Relaxed structures: amorphous Al46Ta29Hf25 oxide

A learned potential made each cell by melting and quenching, and DFT then relaxed it at 0 K.

A cell of the glass, with its volume free (Al16Hf9O67Ta10), relaxed in r2SCAN+rVV10:
102
Lattice="10.7424 0 0 0 10.7424 0 0 0 10.7424" pbc="T T T"
Al 7.236 0.132 0.218
Hf 6.757 7.668 0.192
O 0.937 2.909 0.263
Al 0.054 4.434 0.295
O 5.619 6.07 0.327
O 8.875 10.127 0.295
Ta 8.021 3.25 0.362
O 4.684 1.709 0.637
O 6.21 9.563 0.832
Ta 2.81 2.596 0.998
O 9.232 4.444 1.047
O 1.159 5.572 0.983
Hf 1.777 7.525 1.106
O 0.237 8.968 1.148
O 7.258 1.571 1.222
O 2.514 0.735 1.606
O 6.628 3.904 1.746
O 3.491 5.907 1.761
Hf 4.306 10.342 1.769
Al 5.699 2.375 1.998
O 3.321 8.563 2.087
O 6.837 7.214 2.209
Ta 9.843 10.101 2.25
O 10.422 1.08 2.38
O 4.235 3.451 2.439
Hf 5.388 5.568 2.416
O 1.764 2.979 2.612
Hf 1.728 5.088 2.93
O 5.199 1.003 3.021
O 1.279 7.093 3.044
O 8.298 9.474 3.066
O 10.575 4.678 3.327
O 5.339 9.421 3.422
Hf 1.557 0.975 3.47
Al 6.844 8.527 3.457
O 0.443 9.685 3.558
O 3.134 10.307 3.798
Al 3.848 8.381 3.931
O 4.984 6.895 4.011
O 5.682 4.6 4.33
Al 0.682 8.089 4.432
O 3.16 1.877 4.506
O 2.905 4.948 4.494
O 8.259 3.481 4.663
Ta 4.077 3.519 4.808
Ta 9.536 4.854 4.822
Ta 4.516 0.386 5.025
O 10.245 6.89 4.988
O 0.464 1.272 5.143
O 8.004 6.076 5.146
O 5.605 2.089 5.221
O 2.289 8.19 5.156
O 7.001 8.302 5.236
O 8.277 0.806 5.321
Al 7.349 2.307 5.532
Ta 6.162 6.01 5.679
O 4.519 9.082 5.655
O 10.321 9.241 5.884
Ta 9.923 0.351 6.06
O 10.543 4.116 6.142
O 3.059 0.213 6.365
Al 2.889 9.233 6.427
Hf 8.988 7.699 6.454
O 3.73 3.634 6.591
O 4.765 6.914 6.671
O 5.671 0.009 6.77
O 6.286 4.585 6.854
Ta 6.056 8.71 7.001
O 7.356 2.214 7.33
O 7.177 7.116 7.307
O 7.732 9.683 7.428
O 9.818 6.187 7.488
O 1.943 5.505 7.626
Al 0.331 4.778 7.689
Al 3.329 6.539 7.664
Al 7.031 0.544 7.785
O 10.008 0.944 7.796
O 2.988 8.347 7.939
O 1.114 3.157 8.165
Al 6.37 3.446 8.173
O 9.688 8.493 8.352
Hf 3.089 3.664 8.506
O 4.899 2.587 8.654
O 4.145 5.482 8.817
O 5.583 8.434 8.958
Al 9.83 6.626 9.214
Hf 0.434 1.733 9.372
O 10.443 4.961 9.422
Al 3.89 8.748 9.437
O 6.44 0.6 9.452
O 7.192 3.966 9.616
O 0.786 10.481 9.619
Al 4.524 1.149 9.684
O 2.735 1.816 9.684
O 0.523 7.5 10.02
Ta 10.289 9.177 9.956
O 9.321 2.156 10.196
O 8.56 7.29 10.308
O 3.946 10.258 10.25
O 3.251 7.428 10.389
O 3.289 4.114 10.617
Al 3.945 5.773 10.59

A cell of the glass, with its volume free (Al16Hf8O65Ta10), relaxed in r2SCAN+rVV10:
99
Lattice="10.5667 0 0 0 10.5667 0 0 0 10.5667" pbc="T T T"
O 6.365 9.461 0.031
O 3.61 9.252 0.108
O 3.438 1.329 0.192
O 10.279 4.268 0.208
O 6.312 1.39 0.336
Al 8.982 5.304 0.542
Al 4.498 6.45 0.532
O 9.637 6.89 0.535
Ta 7.801 0.223 0.639
O 1.034 2.326 0.783
Al 1.38 4.095 0.884
O 0.22 10.229 0.968
O 8.58 9.021 1.123
O 9.051 1.624 1.225
O 5.415 5.089 1.171
Ta 0.097 8.381 1.219
O 7.065 7.046 1.74
O 1.822 8.238 1.805
Al 3.419 9.007 1.891
O 4.622 10.515 1.877
Al 3.457 1.433 1.987
O 8.302 4.636 1.975
O 4.296 7.425 2.041
Hf 0.236 1.172 2.298
O 3.333 3.144 2.308
O 1.343 5.056 2.346
Ta 6.625 5.098 2.616
O 7.138 10.319 2.611
O 2.108 0.48 2.753
Hf 7.896 8.338 3.037
O 9.97 8.053 3.071
O 6.266 3.372 3.296
O 0.329 2.939 3.528
O 3.728 9.173 3.741
Ta 5.573 10.348 3.747
O 4.862 5.441 3.774
O 9.83 0.561 3.917
O 4.166 1.281 3.879
Hf 4.38 3.385 3.998
Ta 4.11 7.152 4.082
O 6.085 8.527 4.142
Ta 1.195 4.659 4.194
O 7.368 6.353 4.166
O 2.442 6.561 4.329
Ta 2.492 0.091 4.769
O 2.731 4.039 4.98
O 8.481 8.625 5.045
O 1.359 9.192 4.957
O 6.459 0.626 5.095
O 0.122 5.993 5.139
Ta 10.035 1.998 5.177
O 8.296 2.687 5.161
Hf 10.394 7.989 5.172
O 1.424 1.379 5.478
Al 6.806 2.137 5.889
O 0.182 3.736 5.905
O 4.951 7.191 5.859
Ta 7.139 7.233 5.933
O 5.294 3.094 5.969
O 3.827 10.526 6.068
O 8.848 6.607 6.6
Al 9.932 5.128 6.727
O 9.615 1 6.823
O 6.919 8.791 7.028
O 10.263 8.761 7.11
O 6.481 5.957 7.361
O 7.331 1.58 7.516
Al 4.455 3.527 7.499
O 8.687 4.076 7.499
Hf 8.533 9.85 7.589
Al 3.917 0.272 7.769
O 3.661 5.086 7.775
O 2.455 7.26 7.833
O 3.355 2.195 7.89
Hf 4.617 6.943 7.859
Al 9.002 2.33 7.998
O 0.353 5.857 8.13
O 4.186 8.941 8.131
Al 10.21 7.508 8.426
Al 7.284 4.699 8.455
O 5.865 3.574 8.609
O 2.277 10.538 8.642
Al 2.167 5.599 8.744
O 5.239 0.675 8.847
O 8.657 8.204 8.913
O 0.009 2.161 8.957
Al 6.507 1.972 9.137
Ta 2.544 8.675 9.193
O 8.462 0.175 9.42
Hf 2.043 1.978 9.418
O 8.155 2.802 9.579
O 5.54 7.018 9.732
O 0.704 8.268 9.697
O 2.15 4.093 9.808
O 7.813 5.632 9.836
O 3.026 6.626 10.075
Hf 7.383 7.661 10.376
Al 9.736 2.634 10.465
Al 4.919 0.092 10.561

A cell of the glass, with its volume free (Al16Hf9O67Ta10), relaxed in r2SCAN+rVV10:
102
Lattice="10.7403 0 0 0 10.7403 0 0 0 10.7403" pbc="T T T"
O 8.452 9.384 0.119
Hf 2.367 1.036 0.25
O 4.959 2.82 0.163
O 2.222 3.074 0.295
O 7.29 3.336 0.956
O 8.904 6.678 0.959
O 9.84 3.407 1.073
O 1.457 8.119 1.147
O 3.62 10.54 1.231
O 4.362 5.006 1.311
O 1.023 5.161 1.293
Ta 0.167 6.763 1.413
Al 0.919 3.322 1.53
Al 6.951 7.004 1.487
Hf 3.41 8.437 1.482
O 0.915 1.318 1.707
O 8.971 0.904 1.833
Ta 8.077 9.933 1.839
Ta 5.477 3.546 1.895
O 5.24 7.498 1.856
O 6.354 10.587 2.117
O 4.275 2.139 2.384
Hf 8.561 2.779 2.486
O 6.589 5.497 2.607
O 7.753 8.173 2.646
Al 4.632 6.098 2.914
Al 10.519 0.576 2.991
O 3.097 7.037 3.02
Hf 4.71 0.382 3.082
O 1.573 3.401 3.223
O 10.374 6.995 3.16
O 9.56 9.704 3.167
O 6.623 2.768 3.407
O 3.471 9.489 3.415
O 4.362 4.371 3.607
Al 9.169 8.025 3.903
O 9.787 1.904 3.982
O 8.794 4.176 3.977
O 0.92 0.021 4.229
Al 7.478 5.298 4.159
Al 3.589 7.969 4.505
Ta 2.812 3.622 4.565
O 3.396 1.22 4.669
O 4.956 6.835 4.669
O 5.985 0.601 4.806
O 8.079 6.759 4.852
Ta 2.421 10.385 5.138
Al 9.417 3.061 5.263
O 2.349 5.28 5.278
O 2.011 8.4 5.318
Hf 6.123 2.597 5.433
O 6.446 4.674 5.452
O 9.857 8.184 5.598
O 4.312 9.41 5.663
O 7.247 9.014 5.811
O 4.299 3.234 5.963
Al 5.473 5.997 6.121
O 7.988 2.469 6.227
O 1.88 2.875 6.246
O 10.279 4.135 6.323
Al 0.656 8.143 6.417
Ta 5.952 10.145 6.449
Ta 8.278 7.52 6.707
Al 2.51 5.696 6.938
O 2.143 0.132 6.954
O 10.257 1.613 7.124
O 5.367 1.321 7.2
Hf 3.313 1.886 7.323
O 4.133 6.191 7.257
O 6.57 6.741 7.301
O 1.448 7.003 7.467
O 7.513 0.123 7.584
O 0.212 9.313 7.625
Ta 0.441 3.343 7.746
Al 8.534 1.566 7.751
O 9.361 6.466 7.8
O 5.342 9.178 8.073
O 1.752 4.757 8.342
Ta 0.44 0.202 8.415
O 8.188 8.483 8.483
O 1.595 1.9 8.648
O 4.082 3.179 8.612
O 9.398 0.445 9.121
O 7.653 2.499 9.07
Al 1.37 6.443 9.135
Hf 5.095 7.025 9.057
O 10.069 3.43 9.191
Al 7.935 10.098 9.242
O 3.879 0.7 9.338
Hf 5.715 1.983 9.289
O 5.335 5.21 9.568
Al 4.84 9.983 9.581
O 8.182 5.116 9.694
Ta 8.666 6.852 9.716
O 2.981 6.385 9.842
O 6.365 0.105 9.928
O 10.69 6.875 10.03
O 1.245 10.453 10.028
Hf 3.603 4.437 10.181
Al 8.634 3.532 10.3
O 4.27 8.527 10.316
O 6.805 7.271 10.397

A cell of the glass, with its volume free (Al16Hf9O67Ta10), relaxed in r2SCAN+rVV10:
102
Lattice="10.7475 0 0 0 10.7475 0 0 0 10.7475" pbc="T T T"
O 0.165 8.516 0.025
O 9.05 3.384 0.064
Ta 7.461 10.216 0.109
O 1.863 3.019 0.302
Ta 4.653 8.773 0.495
O 1.201 6.102 0.585
O 1.293 0.32 0.665
O 8.027 8.425 0.666
Al 5.1 1.456 0.807
Al 2.299 4.711 0.859
O 6.741 5.668 0.975
O 2.854 8.53 0.958
O 5.646 10.486 1.15
O 4.077 4.693 1.403
O 8.652 0.158 1.523
Al 1.956 1.688 1.496
Hf 7.989 2.201 1.623
Ta 10.593 7.373 1.641
O 6.044 2.672 1.778
O 3.683 1.783 1.867
O 5.445 7.892 1.918
O 9.159 6.437 2.355
Hf 7.179 6.997 2.498
O 1.932 4.565 2.581
O 10.183 9.032 2.631
O 1.082 2.094 2.929
O 8.902 3.414 2.927
O 1.227 7.194 2.983
Hf 4.444 3.363 3.199
O 7.817 1.19 3.458
Ta 8.851 10.2 3.477
Al 2.458 5.985 3.577
O 7.715 8.596 3.643
O 1.742 10.334 3.799
Al 1.317 3.623 3.957
O 4.062 5.233 4.056
O 6.418 6.182 4.135
O 3.236 7.519 4.27
O 10.042 0.645 4.354
Al 0.992 1.076 4.413
O 5.74 2.945 4.541
Ta 1.547 8.649 4.491
Ta 8.932 2.559 4.605
O 2.9 2.833 4.557
O 1.501 5.208 4.874
O 0.025 2.917 4.988
Ta 4.869 6.697 5.193
O 10.63 8.198 5.252
O 5.671 8.355 5.396
O 8.325 9.979 5.433
O 8.361 4.099 5.52
Al 7.48 8.421 5.53
O 7.717 1.57 5.957
O 1.586 1.14 6.098
Al 6.036 2.228 6.099
O 8.394 6.929 6.176
O 2.147 9.015 6.196
Al 2.937 2.28 6.268
O 4.474 1.466 6.526
Al 2.008 5.412 6.505
O 3.325 6.598 6.709
Al 10.072 7.321 6.657
O 5.807 6.216 6.933
Hf 7.545 5.071 6.979
O 10.027 0.166 7.207
O 2.475 3.833 7.162
O 0.645 6.223 7.223
Ta 8.212 0.166 7.307
O 7.273 9.069 7.327
O 6.35 3.415 7.368
Al 2.845 8.168 7.52
Al 0.873 0.733 7.678
O 4.309 9.117 7.811
O 6.355 0.758 8.029
Hf 5.943 7.917 8.23
O 2.702 1.613 8.303
Hf 4.406 0.398 8.411
O 9.957 7.811 8.359
O 8.431 1.955 8.463
O 8.809 4.612 8.456
O 1.434 10.144 8.63
O 0.369 2.131 8.699
Al 6.659 2.367 8.98
Al 9.664 3.09 9.061
Ta 2.005 3.269 9.08
O 7.469 6.858 9.134
O 2.166 7.759 9.087
O 0.503 4.461 9.174
Hf 0.592 6.559 9.331
O 8.54 9.92 9.327
Al 8.82 8.055 9.7
O 4.908 1.882 9.814
O 6.459 4.078 9.757
O 3.139 4.752 9.766
O 6.017 9.337 9.768
O 4.828 7.171 10.007
O 3.639 10.265 10.154
Hf 8.158 5.153 10.383
Ta 1.753 9.61 10.382
Hf 5.036 5.229 10.546
O 7.199 1.396 10.587
O 9.609 6.554 10.56
